Relaxed structures from a DFT study of self-trapped holes (a peroxide at charge +2) in amorphous Ga2O3

They can include metastable forms and reference structures, such as a clean host or a free molecule. Learned potentials proposed many of the starting structures, and made any amorphous part.

A periodic cell (72 Ga and 108 O atoms, charge +2), relaxed in r2SCAN:
180
Lattice="12.8654 0 0 0 12.8654 0 0 0 12.8654" pbc="T T T"
O 2.185 9.513 0.016
O 12.688 12.044 0.019
Ga 10.745 6.265 0.241
Ga 5.823 4.203 0.301
O 6.459 7.09 0.255
O 4.986 11.133 0.256
Ga 6.827 11.214 0.449
O 3.372 0.912 0.538
O 12.117 9.341 0.459
O 1.782 6.289 0.611
Ga 7.958 6.241 0.683
Ga 6.977 1.347 0.762
Ga 1.918 2.03 1.016
Ga 2.251 8.01 1.03
Ga 11.284 11.205 1.031
O 2.518 3.835 1.092
Ga 5.353 8.143 1.226
O 9.731 10.039 1.164
O 8.344 2.384 1.391
O 12.705 4.216 1.439
Ga 4.316 12.425 1.402
Ga 11.404 1.498 1.716
O 10.502 12.762 1.794
O 5.825 0.555 1.995
O 0.374 1.464 2.001
O 11.034 6.385 2.022
O 3.752 7.799 2.043
O 5.458 4.033 2.119
Ga 1.423 5.194 2.079
O 7.58 11.46 2.168
O 8.305 5.459 2.266
Ga 12.308 8.991 2.307
O 6.207 9.336 2.329
O 1.173 8.395 2.568
Ga 8.425 9.856 2.569
O 10.659 2.898 2.674
O 12.249 10.842 2.685
Ga 11.526 4.69 2.832
Ga 3.787 3.717 2.909
O 3.822 11.467 2.903
O 2.697 2.198 3.001
O 8.538 8.033 2.957
O 5.84 6.625 3.074
Ga 6.823 4.909 3.185
O 2.986 5.381 3.236
Ga 8.996 2.529 3.502
Ga 9.828 12.389 3.498
Ga 6.764 12.722 3.474
O 0.297 5.387 3.603
Ga 10.1 7.056 3.574
Ga 1.081 1.719 3.697
Ga 4.087 6.881 3.675
O 8.462 0.707 3.77
O 11.306 8.484 3.751
Ga 5.292 9.899 3.844
O 7.373 3.274 3.896
O 9.391 10.672 3.988
Ga 7.197 7.429 4.102
O 10.454 5.31 4.245
Ga 1.987 8.897 4.157
O 1.21 0.026 4.316
Ga 2.736 11.887 4.272
O 3.841 8.857 4.389
Ga 12.694 11.567 4.354
O 11.315 0.111 4.451
O 6.12 11.352 4.631
O 4.521 3.638 4.716
O 1.492 10.533 4.745
O 5.758 0.901 4.788
O 12.835 2.534 4.883
O 7.314 5.781 4.947
Ga 6.066 2.631 5.028
O 6.454 8.785 5.032
Ga 10.334 9.55 5.133
O 9.947 2.773 5.285
Ga 0.675 6.097 5.263
O 1.735 7.578 5.399
O 9.49 7.9 5.379
O 4.172 6.482 5.542
Ga 11.326 1.592 5.605
O 11.784 10.567 5.747
Ga 10.664 4.537 5.901
O 1.786 4.675 5.949
Ga 3.669 4.758 5.923
O 3.607 12.108 5.892
Ga 5.46 12.416 6.06
Ga 0.734 3.276 6.439
O 12.08 6.24 6.376
Ga 7.58 4.913 6.53
O 6.782 3.252 6.567
Ga 3.285 7.715 6.671
Ga 6.442 8.803 6.827
O 9.34 5.333 6.902
O 11.861 3.58 7.012
Ga 9.263 7.166 7.026
O 9.288 10.093 6.979
O 1.522 1.802 7.155
Ga 2.57 11.312 7.205
O 8.899 11.516 7.169
O 11.602 0.681 7.257
O 2.969 9.492 7.315
Ga 12.512 10.441 7.435
O 6.401 0.06 7.533
O 7.604 7.649 7.638
O 5.959 10.391 7.584
O 4.16 4.502 7.664
O 0.865 11.805 7.706
O 4.998 7.994 7.793
O 0.27 8.769 7.778
Ga 10.244 12.598 8.041
O 2.382 6.874 8.126
Ga 12.204 7.077 8.066
O 4.658 1.985 8.185
Ga 5.782 3.557 8.152
O 6.777 5.182 8.176
O 10.464 7.859 8.248
Ga 2.905 2.33 8.309
Ga 7.297 11.468 8.384
Ga 0.327 0.823 8.533
O 3.694 11.662 8.626
Ga 4.379 9.806 8.745
O 11.055 10.913 8.705
Ga 6.133 6.773 8.796
Ga 11.606 3.804 8.892
Ga 1.712 8.414 9.034
Ga 9.772 9.411 8.96
O 2.119 3.824 9.051
O 12.3 5.519 9.128
Ga 5.946 0.912 9.223
O 9.863 3.796 9.246
Ga 3.133 5.446 9.161
O 9.446 0.725 9.299
O 6.907 2.532 9.313
O 8.122 10.026 9.414
O 2.062 1.083 9.546
O 12.696 2.438 9.486
Ga 8.744 2.488 9.606
O 4.763 6.03 9.885
O 7.173 12.494 9.944
O 0.291 7.728 10.034
O 3.028 9.192 9.981
Ga 3.164 12.568 10.11
O 12.408 12.846 10.15
O 6.683 7.59 10.406
O 5.277 10.211 10.387
O 4.652 0.673 10.626
Ga 1.406 2.884 10.584
Ga 6.871 9.393 10.641
Ga 11.441 11.303 10.555
Ga 0.362 5.953 10.728
O 2.233 5.875 10.82
O 10.396 9.173 10.885
O 0.022 10.194 10.867
Ga 8.64 0.098 11.106
O 8.725 2.034 11.427
O 3.149 3.227 11.421
O 0.314 4.217 11.452
Ga 5.28 6.849 11.528
Ga 12.154 8.562 11.467
O 2.662 11.541 11.508
O 10.082 11.871 11.615
Ga 3.803 9.934 11.683
Ga 12.494 0.74 11.825
Ga 4.201 1.834 11.96
O 12.085 6.784 12.035
O 1.088 1.781 12.158
Ga 1.098 10.829 12.235
O 7.584 9.806 12.302
Ga 2.802 4.939 12.352
O 4.469 8.331 12.376
Ga 9.332 9.174 12.45
O 4.593 5.373 12.524
O 5.794 2.433 12.644
O 7.532 4.65 12.58
O 7.497 12.779 12.612
O 11.341 1.901 12.748
Ga 8.867 3.329 12.741
Ga 12.031 3.637 12.7
O 10.355 4.472 12.692
O 9.271 7.317 12.779

A periodic cell (72 Ga and 108 O atoms, charge +2), relaxed in HSE06:
180
Lattice="12.8654 0 0 0 12.8654 0 0 0 12.8654" pbc="T T T"
O 2.183 9.511 0.011
O 12.695 12.047 0.019
Ga 10.721 6.264 0.249
Ga 5.813 4.194 0.309
O 6.439 7.092 0.255
O 4.995 11.138 0.257
Ga 6.832 11.216 0.444
O 3.373 0.914 0.537
O 12.128 9.346 0.475
O 1.775 6.293 0.612
Ga 7.937 6.245 0.672
Ga 6.977 1.341 0.753
Ga 1.921 2.037 1.01
Ga 2.243 8.014 1.032
Ga 11.308 11.204 1.046
O 2.503 3.841 1.091
Ga 5.335 8.155 1.214
O 9.745 10.048 1.153
O 8.336 2.384 1.376
O 12.689 4.224 1.43
Ga 4.318 12.424 1.398
Ga 11.407 1.509 1.712
O 10.531 12.761 1.811
O 5.839 0.537 1.987
O 0.375 1.482 1.997
O 11.009 6.376 2.027
O 3.746 7.779 2.027
O 5.45 4.032 2.125
Ga 1.415 5.193 2.07
O 7.577 11.434 2.167
O 8.28 5.484 2.26
Ga 12.319 8.994 2.315
O 6.192 9.317 2.333
O 1.179 8.402 2.576
Ga 8.463 9.861 2.568
O 10.653 2.895 2.678
O 12.258 10.839 2.698
Ga 11.519 4.694 2.827
Ga 3.781 3.724 2.919
O 3.811 11.482 2.895
O 2.691 2.212 2.997
O 8.542 8.049 2.984
O 5.824 6.612 3.082
Ga 6.82 4.912 3.183
O 2.976 5.381 3.233
Ga 8.999 2.522 3.51
Ga 9.848 12.392 3.508
Ga 6.773 12.711 3.466
O 0.295 5.382 3.594
Ga 10.098 7.056 3.586
Ga 1.083 1.714 3.69
Ga 4.076 6.88 3.669
O 11.303 8.484 3.737
O 8.472 0.699 3.754
Ga 5.295 9.888 3.842
O 7.381 3.281 3.891
O 9.414 10.677 3.989
Ga 7.175 7.436 4.08
O 10.456 5.307 4.247
Ga 1.99 8.897 4.167
O 1.213 0.021 4.296
Ga 2.738 11.889 4.267
O 3.839 8.848 4.359
Ga 12.705 11.56 4.367
O 11.32 0.091 4.482
O 6.099 11.357 4.62
O 4.516 3.637 4.721
O 1.504 10.536 4.744
O 5.784 0.909 4.781
O 12.846 2.513 4.892
O 7.313 5.796 4.941
Ga 6.069 2.642 5.017
O 6.447 8.782 5.035
Ga 10.352 9.548 5.131
O 9.957 2.758 5.286
Ga 0.683 6.089 5.251
O 1.723 7.582 5.405
O 9.526 7.906 5.392
O 4.144 6.484 5.539
Ga 11.337 1.583 5.613
O 11.81 10.537 5.756
Ga 10.65 4.525 5.898
O 1.785 4.668 5.945
Ga 3.667 4.759 5.928
O 3.603 12.119 5.886
Ga 5.452 12.434 6.041
Ga 0.734 3.272 6.439
O 12.086 6.239 6.356
Ga 7.567 4.938 6.527
O 6.774 3.275 6.55
Ga 3.272 7.708 6.685
Ga 6.429 8.784 6.827
O 9.332 5.339 6.889
O 11.867 3.599 7.008
Ga 9.261 7.172 7.028
O 9.311 10.119 6.999
O 1.524 1.808 7.163
Ga 2.577 11.305 7.199
O 8.916 11.505 7.195
O 11.605 0.683 7.267
O 2.991 9.493 7.293
O 6.382 0.035 7.527
Ga 12.521 10.427 7.451
O 7.598 7.635 7.626
O 5.971 10.363 7.603
O 4.164 4.507 7.662
O 0.871 11.789 7.7
O 4.995 7.978 7.795
O 0.263 8.752 7.831
Ga 12.191 7.071 8.028
Ga 5.783 3.558 8.139
O 2.384 6.871 8.144
Ga 10.251 12.6 8.052
O 4.661 1.991 8.18
O 6.769 5.184 8.174
O 10.462 7.861 8.248
Ga 2.907 2.314 8.318
Ga 7.296 11.457 8.382
Ga 0.331 0.833 8.536
O 3.691 11.653 8.621
Ga 4.383 9.804 8.736
O 11.066 10.915 8.714
Ga 6.125 6.767 8.803
Ga 11.623 3.828 8.89
Ga 9.783 9.414 8.976
O 2.143 3.812 9.06
O 12.313 5.554 9.123
Ga 1.711 8.386 9.075
Ga 5.953 0.914 9.207
Ga 3.135 5.437 9.169
O 9.441 0.736 9.288
O 6.92 2.528 9.283
O 9.885 3.796 9.251
O 8.127 10.016 9.417
O 2.064 1.069 9.542
O 12.713 2.455 9.466
Ga 8.754 2.496 9.595
O 4.756 6.031 9.892
O 7.178 12.499 9.927
O 3.033 9.2 9.966
O 0.336 7.747 10.126
Ga 3.173 12.562 10.102
O 12.403 0.003 10.155
O 6.675 7.587 10.405
O 5.278 10.199 10.383
O 4.649 0.685 10.608
Ga 1.402 2.899 10.588
Ga 6.872 9.388 10.638
Ga 11.447 11.322 10.557
Ga 0.352 5.965 10.749
O 2.223 5.842 10.826
O 10.397 9.167 10.896
O 0.007 10.211 10.886
Ga 8.636 0.107 11.093
O 8.719 2.043 11.414
O 3.14 3.219 11.438
O 0.27 4.214 11.428
Ga 5.277 6.847 11.53
Ga 12.155 8.571 11.495
O 2.669 11.533 11.498
O 10.074 11.881 11.589
Ga 3.801 9.928 11.666
Ga 12.501 0.745 11.834
Ga 4.199 1.829 11.954
O 12.054 6.784 12.045
O 1.086 1.79 12.156
Ga 1.107 10.833 12.231
O 7.586 9.807 12.296
Ga 2.807 4.938 12.359
O 4.465 8.333 12.365
Ga 9.328 9.177 12.448
O 4.595 5.364 12.52
O 7.516 4.649 12.584
O 7.5 12.778 12.606
O 5.784 2.428 12.652
Ga 8.849 3.332 12.732
Ga 12.011 3.646 12.697
O 10.335 4.472 12.699
O 11.347 1.904 12.75
O 9.255 7.323 12.792

A periodic cell (72 Ga and 108 O atoms, charge +1, net moment 1 μB), relaxed in r2SCAN:
180
Lattice="12.8654 0 0 0 12.8654 0 0 0 12.8654" pbc="T T T"
O 2.197 9.509 0.014
O 12.716 12.041 0.048
Ga 10.752 6.253 0.216
O 4.99 11.151 0.226
Ga 5.834 4.227 0.331
O 6.471 7.099 0.27
Ga 6.831 11.214 0.427
O 3.366 0.927 0.533
O 12.13 9.323 0.47
O 1.789 6.282 0.618
Ga 6.983 1.348 0.748
Ga 7.972 6.293 0.775
Ga 1.907 2.032 1.016
Ga 2.248 8.011 1.035
Ga 11.288 11.189 1.014
O 2.542 3.83 1.098
O 9.733 10.037 1.133
Ga 5.352 8.15 1.229
O 8.335 2.381 1.432
Ga 4.311 12.429 1.383
O 12.743 4.172 1.452
Ga 11.407 1.46 1.721
O 10.498 12.733 1.804
O 5.825 0.556 1.98
O 0.378 1.443 2.009
O 11.048 6.334 2
O 3.755 7.779 2.042
O 5.464 4.054 2.148
Ga 1.449 5.19 2.09
O 7.588 11.465 2.146
O 8.335 5.47 2.345
Ga 12.292 8.972 2.324
O 6.187 9.379 2.293
Ga 8.426 9.85 2.527
O 1.168 8.382 2.573
O 10.664 2.867 2.672
O 12.239 10.819 2.683
Ga 11.559 4.649 2.832
O 8.512 8.017 2.846
Ga 3.793 3.707 2.932
O 3.782 11.49 2.867
O 2.686 2.2 3.016
O 5.887 6.664 3.096
Ga 6.819 4.915 3.234
O 3.01 5.38 3.248
Ga 8.98 2.497 3.474
Ga 10.071 6.991 3.508
Ga 9.817 12.349 3.511
Ga 6.755 12.713 3.462
O 0.316 5.388 3.602
Ga 1.071 1.708 3.708
Ga 4.127 6.879 3.683
O 8.456 0.681 3.763
O 11.269 8.431 3.75
O 7.375 3.264 3.92
Ga 5.33 9.862 3.855
O 9.381 10.625 3.966
O 10.488 5.258 4.235
Ga 7.303 7.418 4.164
Ga 2.003 8.887 4.151
O 1.189 0.018 4.332
Ga 2.724 11.891 4.254
O 11.309 0.086 4.446
O 3.86 8.849 4.386
Ga 12.685 11.535 4.35
O 6.095 11.353 4.616
O 4.516 3.624 4.741
O 1.502 10.523 4.724
O 5.753 0.896 4.781
O 12.818 2.527 4.888
O 7.242 5.747 4.988
O 6.489 8.784 5.029
Ga 6.07 2.62 5.054
Ga 10.274 9.482 5.147
O 9.343 7.737 5.233
O 9.931 2.721 5.284
Ga 0.665 6.111 5.27
O 1.749 7.579 5.399
Ga 11.32 1.55 5.602
O 4.178 6.481 5.551
O 11.785 10.518 5.7
Ga 10.614 4.465 5.881
Ga 3.658 4.763 5.931
O 3.586 12.113 5.878
O 1.774 4.677 5.953
Ga 5.437 12.409 6.057
Ga 0.711 3.283 6.443
O 12.082 6.289 6.378
O 6.756 3.242 6.603
Ga 7.56 4.902 6.571
Ga 3.3 7.728 6.673
Ga 6.494 8.841 6.83
O 9.354 9.72 6.844
O 9.33 5.301 6.891
O 11.844 3.603 7.02
Ga 9.276 7.151 6.979
O 1.509 1.818 7.167
Ga 2.549 11.321 7.195
O 8.828 11.87 7.157
O 11.595 0.71 7.277
O 2.966 9.506 7.306
Ga 12.471 10.468 7.404
O 5.983 10.435 7.549
O 6.286 0.103 7.554
O 7.596 7.6 7.602
O 4.151 4.531 7.675
O 0.844 11.818 7.679
O 5.017 8.034 7.786
O 0.246 8.804 7.793
O 2.389 6.899 8.129
Ga 12.205 7.083 8.079
Ga 10.171 12.698 8.052
Ga 5.763 3.569 8.193
O 6.773 5.176 8.221
O 4.633 2.033 8.271
Ga 2.877 2.35 8.327
O 10.44 7.758 8.289
Ga 7.362 11.55 8.298
Ga 0.3 0.815 8.546
O 3.668 11.675 8.62
Ga 9.743 9.434 8.722
Ga 4.393 9.833 8.725
O 11.019 10.929 8.662
Ga 6.137 6.794 8.788
Ga 11.595 3.814 8.904
Ga 1.705 8.449 9.023
O 2.099 3.846 9.067
O 12.331 5.51 9.127
Ga 3.13 5.468 9.164
Ga 5.948 0.92 9.253
O 6.908 2.547 9.346
O 9.86 3.849 9.301
O 8.139 10.044 9.337
O 9.56 0.829 9.431
O 12.678 2.437 9.501
O 2.05 1.091 9.561
Ga 8.741 2.539 9.677
O 4.764 6.061 9.885
O 7.236 12.53 9.909
O 0.301 7.728 10.027
O 3.038 9.207 9.968
Ga 3.162 12.578 10.113
O 12.415 12.801 10.146
O 6.693 7.619 10.393
O 5.289 10.227 10.367
Ga 11.402 11.241 10.521
Ga 1.39 2.883 10.593
Ga 6.906 9.433 10.581
O 4.661 0.659 10.654
Ga 0.374 5.955 10.727
O 2.244 5.886 10.832
O 10.425 9.224 10.885
O 0.035 10.193 10.866
Ga 8.68 0.128 11.112
O 3.14 3.227 11.425
O 8.677 2.077 11.495
O 0.322 4.225 11.469
Ga 5.305 6.87 11.525
Ga 12.151 8.567 11.458
O 2.667 11.543 11.509
O 10.135 11.917 11.647
Ga 3.817 9.94 11.668
Ga 12.467 0.702 11.816
Ga 4.206 1.849 11.965
O 12.092 6.786 12.024
O 1.048 1.786 12.168
Ga 1.104 10.825 12.235
O 7.599 9.823 12.26
Ga 2.815 4.942 12.355
O 4.482 8.34 12.372
Ga 9.344 9.173 12.416
O 4.61 5.381 12.516
O 7.501 12.785 12.595
O 5.792 2.458 12.662
Ga 12.055 3.6 12.712
O 10.384 4.454 12.708
O 7.556 4.683 12.671
O 11.331 1.877 12.757
Ga 8.877 3.355 12.803
O 9.28 7.314 12.786

A periodic cell (72 Ga and 108 O atoms, charge +1, net moment 1 μB), relaxed in HSE06:
180
Lattice="12.8654 0 0 0 12.8654 0 0 0 12.8654" pbc="T T T"
O 2.196 9.505 0.005
O 12.72 12.042 0.044
Ga 10.737 6.258 0.237
O 5.002 11.148 0.233
Ga 5.818 4.215 0.329
O 6.45 7.097 0.268
Ga 6.84 11.216 0.422
O 3.366 0.93 0.53
O 12.147 9.332 0.487
O 1.782 6.287 0.625
Ga 6.979 1.342 0.735
Ga 7.951 6.281 0.741
Ga 1.905 2.035 1.004
Ga 2.244 8.015 1.036
Ga 11.314 11.187 1.03
O 2.519 3.834 1.099
O 9.75 10.04 1.134
Ga 5.336 8.162 1.215
O 8.323 2.383 1.416
Ga 4.31 12.428 1.375
O 12.721 4.183 1.451
Ga 11.41 1.469 1.714
O 10.526 12.733 1.817
O 5.838 0.534 1.967
O 0.377 1.46 2.004
O 11.018 6.326 2.02
O 3.752 7.762 2.027
O 5.45 4.041 2.144
Ga 1.434 5.191 2.087
O 7.58 11.426 2.148
O 8.297 5.471 2.31
Ga 12.316 8.985 2.331
O 6.186 9.338 2.314
Ga 8.465 9.844 2.535
O 1.185 8.398 2.581
O 10.655 2.862 2.673
O 12.257 10.825 2.694
Ga 11.548 4.655 2.836
Ga 3.782 3.71 2.936
O 8.533 8.022 2.902
O 3.759 11.512 2.853
O 2.679 2.209 3.013
O 5.86 6.633 3.1
Ga 6.814 4.906 3.217
O 2.997 5.376 3.244
Ga 8.967 2.481 3.448
Ga 6.76 12.696 3.449
Ga 9.835 12.349 3.515
O 0.31 5.391 3.602
Ga 10.098 7.006 3.555
O 8.46 0.666 3.734
Ga 1.071 1.703 3.701
Ga 4.107 6.874 3.677
O 11.29 8.446 3.739
O 7.379 3.266 3.912
Ga 5.346 9.841 3.869
O 9.408 10.628 3.967
Ga 7.256 7.414 4.121
Ga 2.013 8.892 4.163
Ga 2.725 11.899 4.249
O 1.187 0.015 4.319
O 10.491 5.253 4.251
O 3.865 8.837 4.359
Ga 12.696 11.526 4.365
O 11.312 0.06 4.472
O 6.072 11.356 4.609
O 4.509 3.623 4.74
O 1.517 10.528 4.729
O 5.778 0.902 4.769
O 12.82 2.506 4.893
Ga 6.068 2.628 5.039
O 7.272 5.76 4.967
O 6.5 8.774 5.04
Ga 10.298 9.489 5.157
O 9.929 2.684 5.277
Ga 0.669 6.115 5.27
O 9.439 7.756 5.283
O 1.758 7.58 5.4
O 4.162 6.477 5.548
Ga 11.328 1.53 5.603
O 11.812 10.495 5.719
Ga 10.569 4.41 5.87
O 1.769 4.671 5.947
Ga 3.651 4.761 5.933
O 3.581 12.131 5.872
Ga 5.427 12.433 6.037
Ga 0.702 3.284 6.437
O 12.109 6.321 6.385
O 6.741 3.27 6.581
Ga 7.537 4.932 6.562
Ga 3.302 7.721 6.685
Ga 6.513 8.821 6.841
O 9.33 9.771 6.838
O 9.317 5.281 6.884
O 11.842 3.627 7.012
Ga 9.302 7.126 6.993
O 1.503 1.833 7.175
Ga 2.562 11.313 7.188
O 8.839 11.864 7.185
O 11.598 0.713 7.285
O 3.015 9.51 7.277
Ga 12.491 10.462 7.426
O 6.261 0.079 7.55
O 7.62 7.586 7.602
O 6.008 10.403 7.575
O 4.144 4.532 7.673
O 0.859 11.812 7.673
O 5.034 8.015 7.784
O 0.267 8.805 7.84
O 2.4 6.902 8.146
Ga 12.212 7.094 8.07
Ga 10.175 12.704 8.062
Ga 5.758 3.569 8.176
O 6.756 5.181 8.211
O 4.629 2.039 8.262
Ga 2.874 2.343 8.334
O 10.452 7.787 8.283
Ga 7.362 11.55 8.297
Ga 0.301 0.826 8.55
O 3.67 11.665 8.617
Ga 9.734 9.454 8.697
Ga 4.409 9.833 8.713
O 11.029 10.924 8.666
Ga 6.133 6.789 8.799
Ga 11.603 3.836 8.899
O 2.118 3.839 9.083
O 12.332 5.537 9.134
Ga 1.71 8.425 9.065
Ga 5.949 0.926 9.237
Ga 3.13 5.462 9.175
O 6.914 2.547 9.314
O 9.874 3.848 9.308
O 9.552 0.842 9.423
O 8.15 10.046 9.355
O 12.687 2.454 9.485
O 2.049 1.082 9.555
Ga 8.742 2.548 9.667
O 4.758 6.06 9.893
O 7.235 12.543 9.897
O 3.05 9.214 9.953
O 0.323 7.737 10.086
Ga 3.165 12.572 10.102
O 12.404 12.813 10.143
O 6.687 7.615 10.396
O 5.295 10.214 10.365
Ga 11.401 11.241 10.526
O 4.652 0.672 10.635
Ga 1.381 2.894 10.599
Ga 6.911 9.427 10.582
Ga 0.361 5.961 10.748
O 2.231 5.865 10.84
O 10.437 9.232 10.917
O 0.031 10.203 10.879
Ga 8.679 0.137 11.098
O 3.125 3.22 11.445
O 8.668 2.087 11.484
O 0.29 4.222 11.461
Ga 5.298 6.867 11.528
Ga 12.152 8.575 11.483
O 2.676 11.536 11.499
O 10.132 11.937 11.627
Ga 3.819 9.936 11.651
Ga 12.464 0.702 11.814
Ga 4.199 1.843 11.958
O 12.072 6.789 12.042
O 1.044 1.783 12.16
Ga 1.113 10.829 12.231
O 7.603 9.82 12.261
Ga 2.811 4.942 12.364
O 4.48 8.344 12.363
Ga 9.344 9.176 12.422
O 4.604 5.372 12.512
O 7.531 4.675 12.649
O 7.511 12.783 12.593
O 5.781 2.449 12.663
Ga 12.032 3.612 12.714
O 10.363 4.46 12.719
O 11.336 1.882 12.756
Ga 8.858 3.361 12.79
O 9.268 7.318 12.8
